Relaxed crystal structures

CsICl4 (C2/c), relaxed in r2SCAN+rVV10:
{"group": "C2/c", "cell": {"a": 12.579, "b": 5.883, "c": 10.685, "beta": 97.04}, "sites": [["Cs", "4e", 0, 0.2499, 0.25], ["I", "4c", 0.25, 0.25, 0], ["Cl", "8f", 0.4477, 0.2479, 0.0749], ["Cl", "8f", 0.2239, 0.5772, 0.1464]]}

CsICl2 (Pnma), relaxed in r2SCAN+rVV10:
{"group": "Pnma", "cell": {"a": 10.354, "b": 6.379, "c": 8.596}, "sites": [["Cs", "4c", 0.8434, 0.25, 0.4632], ["I", "4c", 0.3794, 0.25, 0.5495], ["Cl", "4c", 0.173, 0.25, 0.3713], ["Cl", "4c", 0.5722, 0.25, 0.7283]]}

Cs2BrCl5 (Pmc21), relaxed in r2SCAN+rVV10:
{"group": "Pmc2_1", "cell": {"a": 6.255, "b": 8.996, "c": 9.49}, "sites": [["Cs", "2a", 0, 0.2067, 0.829], ["Br", "2a", 0, 0.3108, 0.3928], ["Cl", "2a", 0, 0.1348, 0.1906], ["Cl", "2a", 0, 0.4876, 0.5747], ["Cs", "2b", 0.5, 0.2995, 0.1857], ["Cl", "2b", 0.5, 0.181, 0.6298], ["Cl", "2b", 0.5, 0.3563, 0.826], ["Cl", "2b", 0.5, 0.0194, 0.4555]]}

Cs2Br3Cl3 (Pmc21), relaxed in r2SCAN+rVV10:
{"group": "Pmc2_1", "cell": {"a": 6.263, "b": 8.926, "c": 9.908}, "sites": [["Cs", "2a", 0, 0.2111, 0.829], ["Br", "2a", 0, 0.3094, 0.3781], ["Cl", "2a", 0, 0.1361, 0.1818], ["Cl", "2a", 0, 0.479, 0.561], ["Cs", "2b", 0.5, 0.3065, 0.1676], ["Br", "2b", 0.5, 0.1946, 0.6239], ["Cl", "2b", 0.5, 0.3687, 0.8287], ["Br", "2b", 0.5, 0.0193, 0.433]]}

Cs4Br3Cl9 (Pm), relaxed in r2SCAN+rVV10:
{"group": "Pm", "cell": {"a": 9.657, "b": 6.264, "c": 8.887, "beta": 89.17}, "sites": [["Cs", "1a", 0.83, 0, 0.207], ["Cs", "1a", 0.3199, 0, 0.793], ["Br", "1a", 0.3834, 0, 0.3146], ["Br", "1a", 0.8772, 0, 0.6954], ["Cl", "1a", 0.1836, 0, 0.1405], ["Cl", "1a", 0.6751, 0, 0.8723], ["Cl", "1a", 0.5663, 0, 0.4859], ["Cl", "1a", 0.0611, 0, 0.5191], ["Cs", "1b", 0.1733, 0.5, 0.3007], ["Cs", "1b", 0.6701, 0.5, 0.7088], ["Br", "1b", 0.619, 0.5, 0.1886], ["Cl", "1b", 0.819, 0.5, 0.3636], ["Cl", "1b", 0.4352, 0.5, 0.0192], ["Cl", "1b", 0.1214, 0.5, 0.8153], ["Cl", "1b", 0.3173, 0.5, 0.6408], ["Cl", "1b", 0.946, 0.5, 0.9782]]}

Cs2Br3Cl3 (Pmc21), relaxed in r2SCAN+rVV10:
{"group": "Pmc2_1", "cell": {"a": 6.383, "b": 9.08, "c": 9.707}, "sites": [["Cs", "2a", 0, 0.2007, 0.826], ["Br", "2a", 0, 0.3121, 0.3798], ["Cl", "2a", 0, 0.1358, 0.1801], ["Cl", "2a", 0, 0.4816, 0.5612], ["Cs", "2b", 0.5, 0.271, 0.1802], ["Br", "2b", 0.5, 0.1913, 0.6185], ["Br", "2b", 0.5, 0.3764, 0.8196], ["Cl", "2b", 0.5, 0.0107, 0.4373]]}

Cs2Br3Cl3 (P21/m), relaxed in r2SCAN+rVV10:
{"group": "P2_1/m", "cell": {"a": 9.912, "b": 6.262, "c": 8.931, "beta": 90.33}, "sites": [["Cs", "2e", 0.8252, 0.25, 0.4553], ["Cs", "2e", 0.3358, 0.25, 0.0514], ["Br", "2e", 0.3785, 0.25, 0.5581], ["Cl", "2e", 0.1792, 0.25, 0.3849], ["Cl", "2e", 0.5604, 0.25, 0.7279], ["Br", "2e", 0.8758, 0.25, 0.9432], ["Cl", "2e", 0.6746, 0.25, 0.1177], ["Br", "2e", 0.0675, 0.25, 0.7686]]}

Cs2Br3Cl3 (R3m), relaxed in r2SCAN+rVV10:
{"group": "R3m", "cell": {"a": 6.197, "c": 23.758}, "sites": [["Cs", "3a", 0, 0, 0], ["Cl", "3a", 0, 0, 0.1451], ["Br", "3a", 0, 0, 0.2466], ["Cl", "3a", 0, 0, 0.3477], ["Cs", "3a", 0, 0, 0.4944], ["Cl", "3a", 0, 0, 0.6414], ["Br", "3a", 0, 0, 0.7441], ["Br", "3a", 0, 0, 0.8502]]}
